Relaxed structures: P63/mmc Lu(10-10) on Pnma NiSi(111)

6 cells of Lu(10-10) on 3 of NiSi(111), with [1-21-3] along [01-1]; the film is strained by +0.5% and −1.2% in the plane and +0.2% along its normal. The learned potential PET-MAD placed the film on the substrate, for up to three pairs of terminations. DFT then relaxed up to 6 Å on each side of the interface, with the rest of the substrate held and the rest of the film rigid, and the same atoms of each slab alone.

The interface (Lu48Ni60Si60), relaxed in r2SCAN+rVV10:
168
Lattice="-1.8169 6.2264 0 -16.4758 -6.2264 0 0 0 35.84" pbc="T T F"
Si -13.395 -3.519 6.932
Si -9.114 2.707 6.932
Si -3.016 2.707 6.932
Si -15.173 -0.509 7.101
Si -9.075 -0.509 7.101
Si -2.977 -0.509 7.101
Si -17.512 0.235 7.113
Si -11.414 0.235 7.113
Si -5.316 0.235 7.113
Ni -13.579 1.145 7.124
Ni -7.481 1.145 7.124
Ni -1.384 1.145 7.124
Ni -12.952 -1.359 7.374
Ni -6.854 -1.359 7.374
Ni -2.573 4.868 7.374
Si -17.203 -2.794 7.503
Si -11.105 -2.794 7.503
Si -6.825 3.432 7.503
Ni -15.048 -2.517 8.241
Ni -8.95 -2.517 8.241
Ni -4.67 3.71 8.241
Ni -14.088 -5.001 8.561
Ni -9.808 1.225 8.561
Ni -3.71 1.225 8.561
Si -13.646 1.576 9.305
Si -7.549 1.576 9.305
Si -1.451 1.576 9.305
Ni -18.052 0.023 9.473
Ni -11.955 0.023 9.473
Ni -5.857 0.023 9.473
Si -13.351 -1.756 9.62
Si -7.253 -1.756 9.62
Si -2.973 4.47 9.62
Si -15.795 -0.771 9.655
Si -9.698 -0.771 9.655
Si -3.6 -0.771 9.655
Ni -17.197 -2.508 9.871
Ni -11.099 -2.508 9.871
Ni -6.819 3.718 9.871
Si -15.492 -4.035 10.018
Si -11.212 2.192 10.018
Si -5.114 2.192 10.018
Ni -13.258 -3.737 10.791
Ni -8.978 2.489 10.791
Ni -2.88 2.489 10.791
Ni -14.107 0.007 11.025
Ni -8.01 0.007 11.025
Ni -1.912 0.007 11.025
Si -16.141 -5.916 11.753
Si -11.86 0.31 11.753
Si -5.763 0.31 11.753
Ni -16.249 -1.217 11.964
Ni -10.151 -1.217 11.964
Ni -4.054 -1.217 11.964
Si -11.56 -2.981 12.107
Si -7.279 3.246 12.107
Si -1.182 3.246 12.107
Si -14.001 -1.977 12.167
Si -7.903 -1.977 12.167
Si -3.622 4.249 12.167
Ni -15.409 -3.74 12.31
Ni -11.129 2.486 12.31
Ni -5.031 2.486 12.31
Si -15.517 0.959 12.521
Si -9.42 0.959 12.521
Si -3.322 0.959 12.521
Ni -13.28 1.263 13.236
Ni -7.177 1.257 13.239
Ni -1.079 1.27 13.248
Ni -12.299 -1.219 13.501
Ni -6.193 -1.229 13.507
Ni -1.912 5.006 13.499
Si -10.054 -0.925 14.248
Si -16.158 -0.925 14.262
Si -3.963 -0.934 14.27
Ni -8.35 -2.462 14.428
Ni -14.448 -2.442 14.445
Ni -4.076 3.77 14.422
Si -15.874 -4.191 14.626
Si -11.591 2.006 14.617
Si -5.471 1.962 14.63
Si -12.197 -3.202 14.655
Si -7.902 3.009 14.661
Si -1.814 3.035 14.701
Ni -13.626 -4.951 14.783
Ni -9.34 1.257 14.779
Ni -3.228 1.265 14.802
Si -7.59 -0.274 14.995
Si -1.502 -0.258 14.991
Si -13.706 -0.248 14.998
Ni -17.558 0.037 15.746
Ni -11.471 0.004 15.748
Ni -5.323 -0.036 15.831
Ni -16.576 -2.462 16.045
Ni -10.496 -2.465 15.989
Ni -6.191 3.704 16.019
Si -8.196 -2.158 16.703
Si -14.287 -2.071 16.711
Si -3.892 4.138 16.665
Ni -12.615 -3.611 16.95
Ni -8.347 2.517 16.926
Ni -2.197 2.637 17.048
Si -9.807 0.804 17.05
Si -15.894 0.894 17.076
Si -3.611 0.856 17.105
Si -16.551 -4.451 17.233
Ni -7.48 -0.058 17.248
Si -6.223 1.739 17.184
Si -12.291 1.823 17.192
Ni -13.587 0.049 17.282
Ni -1.423 0.056 17.28
Si -5.809 -1.663 17.622
Si -11.864 -1.519 17.606
Si -1.495 4.823 17.567
Ni -3.582 -1.155 18.045
Ni -9.614 -1.155 18.07
Ni -15.739 -1.056 18.066
Ni -4.489 2.612 18.223
Ni -14.83 -3.567 18.337
Ni -10.539 2.573 18.351
Lu -5.311 0.295 19.478
Lu -8.516 1.067 19.475
Lu -12.861 -4.856 19.564
Lu -11.527 0.443 19.588
Lu -3.444 4.445 19.619
Lu -16.811 -2.73 19.724
Lu -15.731 -5.82 19.842
Lu -13.791 -1.639 19.761
Lu -2.517 1.3 19.783
Lu -7.558 -1.903 19.939
Lu -10.544 -2.57 19.991
Lu -6.304 3.303 20.044
Lu -14.864 -3.299 22.246
Lu -10.176 1.728 22.245
Lu -3.485 -0.709 22.289
Lu -6.813 0.423 22.317
Lu -11.664 -4.001 22.432
Lu -1.918 4.494 22.374
Lu -4.322 2.417 22.934
Lu -12.497 -0.84 22.973
Lu -15.757 -0.052 22.953
Lu -0.999 1.338 22.993
Lu -9.304 -1.543 23.117
Lu -7.726 3.514 23.091
Lu -13.341 -3.326 25.165
Lu -16.693 -2.289 25.165
Lu -5.103 -0.213 25.165
Lu -8.455 0.825 25.165
Lu -11.806 1.862 25.165
Lu -3.569 4.975 25.165
Lu -15.782 -5.4 26.176
Lu -7.544 -2.287 26.176
Lu -10.895 -1.249 26.176
Lu -14.247 -0.211 26.176
Lu -2.657 1.864 26.176
Lu -6.009 2.902 26.176
Lu -11.66 -3.841 28.042
Lu -15.011 -2.803 28.042
Lu -3.422 -0.728 28.042
Lu -6.774 0.31 28.042
Lu -10.125 1.348 28.042
Lu -1.887 4.461 28.042
Lu -9.221 -1.762 29.053
Lu -12.573 -0.724 29.053
Lu -15.924 0.314 29.053
Lu -0.983 1.351 29.053
Lu -4.335 2.389 29.053
Lu -7.686 3.427 29.053

The strained slab of P63/mmc Lu(10-10) alone (Lu48), relaxed in r2SCAN+rVV10:
48
Lattice="-1.8169 6.2264 0 -16.4758 -6.2264 0 0 0 23.04" pbc="T T F"
Lu -13.272 -3.381 6.525
Lu -16.624 -2.343 6.525
Lu -5.034 -0.267 6.525
Lu -8.386 0.77 6.525
Lu -11.737 1.808 6.525
Lu -3.499 4.921 6.525
Lu -15.715 -5.456 7.579
Lu -7.477 -2.343 7.579
Lu -10.828 -1.306 7.579
Lu -14.18 -0.268 7.579
Lu -2.591 1.808 7.579
Lu -5.942 2.845 7.579
Lu -11.597 -3.9 9.429
Lu -14.949 -2.862 9.429
Lu -3.359 -0.787 9.429
Lu -6.711 0.251 9.429
Lu -10.063 1.289 9.429
Lu -1.825 4.402 9.429
Lu -9.153 -1.825 10.468
Lu -12.505 -0.787 10.468
Lu -15.856 0.251 10.468
Lu -0.915 1.288 10.468
Lu -4.267 2.326 10.468
Lu -7.618 3.364 10.468
Lu -13.274 -3.381 12.513
Lu -16.626 -2.343 12.513
Lu -5.036 -0.268 12.513
Lu -8.388 0.77 12.513
Lu -11.739 1.808 12.513
Lu -3.501 4.921 12.513
Lu -15.715 -5.454 13.524
Lu -7.477 -2.341 13.524
Lu -10.828 -1.303 13.524
Lu -14.18 -0.266 13.524
Lu -2.59 1.81 13.524
Lu -5.942 2.848 13.524
Lu -11.593 -3.895 15.39
Lu -14.944 -2.858 15.39
Lu -3.355 -0.782 15.39
Lu -6.707 0.256 15.39
Lu -10.058 1.293 15.39
Lu -1.82 4.407 15.39
Lu -9.154 -1.816 16.401
Lu -12.506 -0.779 16.401
Lu -15.857 0.259 16.401
Lu -0.916 1.297 16.401
Lu -4.268 2.334 16.401
Lu -7.619 3.372 16.401

The interface (Lu48Ni60Si60), relaxed in r2SCAN+rVV10:
168
Lattice="-1.8169 6.2264 0 -16.4758 -6.2264 0 0 0 35.84" pbc="T T F"
Ni -15.553 0.942 6.762
Ni -9.456 0.942 6.762
Ni -3.358 0.942 6.762
Si -13.386 1.406 7.052
Si -7.289 1.406 7.052
Si -1.191 1.406 7.052
Si -15.587 -1.181 7.238
Si -9.49 -1.181 7.238
Si -3.392 -1.181 7.238
Si -13.257 -1.802 7.381
Si -7.159 -1.802 7.381
Ni -17.778 -0.158 7.371
Ni -11.68 -0.158 7.371
Ni -5.582 -0.158 7.371
Si -2.879 4.424 7.381
Ni -17.172 -2.674 7.633
Ni -11.074 -2.674 7.633
Ni -6.794 3.553 7.633
Si -15.37 -4.088 7.708
Si -11.089 2.139 7.708
Si -4.991 2.139 7.708
Ni -13.162 -3.776 8.57
Ni -8.882 2.45 8.57
Ni -2.784 2.45 8.57
Ni -14.054 -0.041 8.78
Ni -7.956 -0.04 8.78
Ni -1.859 -0.041 8.78
Si -16.12 -5.918 9.53
Si -11.839 0.308 9.53
Si -5.741 0.308 9.53
Ni -16.217 -1.226 9.677
Ni -10.119 -1.226 9.677
Ni -4.021 -1.226 9.677
Si -11.517 -2.979 9.889
Si -13.974 -2.02 9.893
Si -7.876 -2.02 9.893
Si -7.236 3.247 9.889
Si -1.138 3.247 9.889
Si -3.595 4.207 9.893
Ni -15.383 -3.768 10.061
Ni -11.102 2.459 10.061
Ni -5.005 2.459 10.061
Si -15.491 0.918 10.251
Si -9.393 0.918 10.251
Si -3.295 0.918 10.251
Ni -13.259 1.245 11.004
Ni -7.161 1.245 11.004
Ni -1.063 1.245 11.004
Ni -12.283 -1.236 11.268
Ni -6.186 -1.236 11.268
Ni -1.905 4.991 11.268
Si -16.141 -0.939 11.975
Si -10.043 -0.939 11.975
Si -3.946 -0.939 11.975
Ni -14.432 -2.466 12.186
Ni -8.334 -2.466 12.186
Ni -4.054 3.76 12.186
Si -15.841 -4.23 12.329
Si -11.56 1.997 12.329
Si -5.462 1.997 12.329
Si -12.184 -3.226 12.389
Si -7.903 3 12.389
Si -1.805 3 12.389
Ni -13.592 -4.989 12.532
Ni -9.312 1.237 12.532
Ni -3.214 1.237 12.532
Si -13.7 -0.291 12.743
Si -7.603 -0.291 12.743
Si -1.505 -0.291 12.743
Ni -17.558 0.002 13.456
Ni -11.448 0.003 13.466
Ni -5.36 0.022 13.47
Ni -16.568 -2.478 13.718
Ni -10.491 -2.456 13.729
Ni -6.202 3.777 13.729
Si -14.271 -2.208 14.46
Si -8.291 -2.072 14.531
Si -4.005 4.09 14.525
Ni -2.309 2.524 14.604
Ni -8.404 2.57 14.586
Ni -12.579 -3.722 14.75
Si -15.832 0.748 14.777
Si -12.17 1.753 14.788
Si -16.507 -4.468 14.862
Si -3.687 0.744 14.888
Si -9.777 0.769 14.91
Si -6.121 1.786 14.879
Ni -13.588 -0.014 14.988
Ni -1.438 0.008 15.045
Ni -7.533 0.049 15.081
Si -5.756 -1.459 15.226
Si -1.529 4.699 15.212
Si -11.828 -1.502 15.286
Ni -15.75 -1.318 15.893
Ni -14.789 -3.724 16.195
Ni -3.494 -1.178 16.169
Ni -9.614 -1.139 16.207
Ni -4.436 2.512 16.244
Ni -10.588 2.572 16.164
Si -2.182 2.844 16.823
Si -8.305 2.921 16.788
Ni -12.745 1.418 16.995
Si -12.602 -3.322 17.085
Si -16.579 0.387 17.117
Ni -0.404 1.333 17.156
Ni -6.528 1.391 17.188
Si -14.232 -0.239 17.256
Ni -5.781 -1.16 17.475
Ni -11.875 -1.082 17.508
Si -4.337 0.588 17.535
Ni -1.48 4.956 17.517
Si -1.849 -0.258 17.594
Si -8.028 -0.154 17.579
Si -10.548 0.848 17.619
Si -16.23 -2.746 17.773
Si -5.948 3.487 17.81
Si -10.263 -2.792 17.916
Ni -8.026 -2.341 18.132
Ni -14.07 -2.189 18.244
Ni -3.671 3.807 18.282
Lu -14.718 -4.515 19.416
Lu -8.094 2.254 19.452
Lu -1.792 2.267 19.468
Lu -13.028 0.489 19.591
Lu -9.842 -0.663 19.735
Lu -3.499 -0.907 19.897
Lu -4.978 2.012 19.996
Lu -6.709 -0.773 20.053
Lu -12.301 -2.594 20.235
Lu -2.272 5.557 20.158
Lu -15.648 -1.51 20.295
Lu -10.903 2.608 20.492
Lu -16.481 -4.189 22.348
Lu -14.944 1.02 22.365
Lu -3.318 3.284 22.43
Lu -6.74 3.888 22.447
Lu -11.599 -0.098 22.503
Lu -8.321 -1.356 22.705
Lu -2.494 0.062 23.157
Lu -5.748 0.823 23.236
Lu -14.069 -2.125 23.33
Lu -17.365 -1.062 23.322
Lu -9.092 1.841 23.257
Lu -10.743 -3.25 23.365
Lu -14.805 -4.758 25.39
Lu -6.567 -1.645 25.39
Lu -9.919 -0.607 25.39
Lu -13.27 0.43 25.39
Lu -1.681 2.506 25.39
Lu -5.032 3.543 25.39
Lu -12.359 -2.681 26.401
Lu -15.711 -1.643 26.401
Lu -4.121 0.432 26.401
Lu -7.473 1.47 26.401
Lu -10.825 2.508 26.401
Lu -2.587 5.621 26.401
Lu -16.475 -4.235 28.267
Lu -8.237 -1.122 28.267
Lu -11.589 -0.084 28.267
Lu -14.941 0.954 28.267
Lu -3.351 3.029 28.267
Lu -6.703 4.067 28.267
Lu -10.685 -3.194 29.277
Lu -14.037 -2.156 29.277
Lu -17.388 -1.118 29.277
Lu -2.447 -0.081 29.277
Lu -5.799 0.957 29.277
Lu -9.15 1.995 29.277

The interface (Lu48Ni60Si60), relaxed in r2SCAN+rVV10:
168
Lattice="-1.8169 6.2264 0 -16.4758 -6.2264 0 0 0 35.84" pbc="T T F"
Ni -14.875 -2.72 6.591
Ni -8.777 -2.72 6.591
Ni -4.497 3.507 6.591
Ni -13.807 -5.131 6.987
Ni -9.526 1.095 6.987
Ni -3.429 1.095 6.987
Si -13.47 1.474 7.351
Si -7.372 1.474 7.351
Si -1.274 1.474 7.351
Si -13.236 -1.815 7.705
Si -7.139 -1.815 7.705
Si -15.714 -0.974 7.651
Si -9.616 -0.974 7.651
Si -3.518 -0.974 7.651
Ni -17.871 -0.115 7.718
Ni -11.773 -0.115 7.718
Ni -5.676 -0.114 7.718
Si -2.858 4.412 7.705
Ni -17.178 -2.628 8.006
Ni -11.08 -2.628 8.006
Ni -6.799 3.598 8.006
Si -15.45 -4.158 8.143
Si -11.169 2.069 8.143
Si -5.072 2.069 8.143
Ni -13.164 -3.778 8.943
Ni -8.883 2.448 8.943
Ni -2.785 2.448 8.943
Ni -14.083 -0.042 9.071
Ni -7.985 -0.042 9.071
Ni -1.888 -0.042 9.071
Si -16.139 -5.943 9.908
Si -11.858 0.284 9.908
Si -5.761 0.284 9.908
Ni -16.215 -1.222 10.047
Ni -10.118 -1.222 10.047
Ni -4.02 -1.222 10.047
Si -11.516 -2.979 10.243
Si -13.972 -2.006 10.236
Si -7.874 -2.006 10.236
Si -7.235 3.248 10.243
Si -1.138 3.248 10.243
Si -3.593 4.221 10.236
Ni -15.381 -3.766 10.416
Ni -11.1 2.46 10.416
Ni -5.003 2.46 10.416
Si -15.484 0.916 10.606
Si -9.387 0.916 10.606
Si -3.289 0.916 10.606
Ni -13.264 1.246 11.362
Ni -7.166 1.246 11.362
Ni -1.069 1.246 11.362
Ni -12.286 -1.239 11.63
Ni -6.188 -1.239 11.63
Ni -1.907 4.987 11.63
Si -16.141 -0.939 12.336
Si -10.043 -0.939 12.336
Si -3.946 -0.939 12.336
Ni -14.432 -2.466 12.547
Ni -8.334 -2.466 12.547
Ni -4.054 3.76 12.547
Si -15.841 -4.23 12.69
Si -12.184 -3.226 12.75
Si -11.56 1.997 12.69
Si -5.462 1.997 12.69
Si -7.903 3 12.75
Si -1.805 3 12.75
Ni -13.592 -4.989 12.893
Ni -9.312 1.237 12.893
Ni -3.214 1.237 12.893
Si -13.724 -0.317 13.122
Si -7.611 -0.278 13.127
Si -1.527 -0.317 13.106
Ni -17.558 -0.013 13.818
Ni -11.457 0.008 13.813
Ni -5.369 0.014 13.819
Ni -16.579 -2.464 14.089
Ni -10.491 -2.435 14.07
Ni -6.202 3.771 14.071
Si -3.892 3.938 14.811
Si -14.333 -2.162 14.904
Si -8.282 -2.014 14.871
Ni -8.394 2.59 14.983
Si -16.453 -4.498 15.13
Ni -12.596 -3.681 15.11
Si -12.225 1.759 15.103
Si -3.642 0.721 15.164
Si -15.86 0.767 15.234
Si -9.812 0.856 15.234
Si -6.104 1.798 15.225
Ni -2.185 2.446 15.17
Ni -1.41 -0.098 15.351
Ni -13.641 0.014 15.388
Ni -7.529 0.084 15.421
Si -11.916 -1.493 15.558
Si -5.818 -1.494 15.606
Si -1.501 4.638 15.612
Ni -3.532 -1.309 16.221
Ni -15.752 -1.187 16.486
Ni -10.683 2.722 16.468
Ni -14.837 -3.663 16.566
Ni -9.562 -0.962 16.563
Ni -4.37 2.427 16.598
Ni -0.636 1.3 17.239
Si -8.391 2.875 17.237
Ni -12.819 1.553 17.273
Ni -6.475 1.363 17.518
Si -10.846 -2.568 17.629
Ni -11.86 -0.648 17.633
Si -4.297 0.306 17.635
Si -2.319 2.821 17.645
Si -14.949 -5.566 17.709
Si -14.032 -0.294 17.758
Ni -1.525 5.046 17.814
Si -3.729 5.407 17.754
Ni -5.867 -1.241 17.924
Si -10.445 0.998 17.898
Si -5.83 3.566 17.986
Si -13.086 -4.09 18.142
Si -16.404 -2.885 18.124
Si -8.031 -0.102 18.084
Lu -8.645 -2.688 19.262
Lu -4.272 2.003 19.702
Lu -12.481 -1.793 19.842
Lu -15.775 -0.695 19.85
Lu -0.853 0.794 19.772
Lu -7.541 2.511 19.861
Lu -13.017 1.411 20.177
Lu -3.421 -1.205 20.438
Lu -6.575 -0.474 20.527
Lu -9.86 0.241 20.538
Lu -1.812 3.848 20.509
Lu -14.757 -3.782 20.56
Lu -10.65 -2.219 22.572
Lu -14.063 -1.018 22.609
Lu -2.541 1.177 22.592
Lu -9.259 3.116 22.558
Lu -17.476 0.069 22.678
Lu -5.848 2.122 22.653
Lu -13.13 -4.128 23.489
Lu -16.53 -3.057 23.472
Lu -4.975 -1.02 23.546
Lu -8.277 0.039 23.531
Lu -11.587 0.919 23.466
Lu -3.467 4.249 23.468
Lu -9.061 -2.574 25.59
Lu -12.413 -1.537 25.59
Lu -15.764 -0.499 25.59
Lu -0.823 0.539 25.59
Lu -4.175 1.576 25.59
Lu -7.527 2.614 25.59
Lu -14.853 -3.61 26.601
Lu -6.615 -0.497 26.601
Lu -9.967 0.541 26.601
Lu -13.319 1.579 26.601
Lu -1.729 3.654 26.601
Lu -5.081 4.692 26.601
Lu -10.732 -2.051 28.467
Lu -14.083 -1.013 28.467
Lu -17.435 0.024 28.467
Lu -2.494 1.062 28.467
Lu -5.845 2.1 28.467
Lu -9.197 3.138 28.467
Lu -13.179 -4.123 29.478
Lu -16.531 -3.085 29.478
Lu -4.941 -1.01 29.478
Lu -8.293 0.028 29.478
Lu -11.644 1.066 29.478
Lu -3.406 4.179 29.478
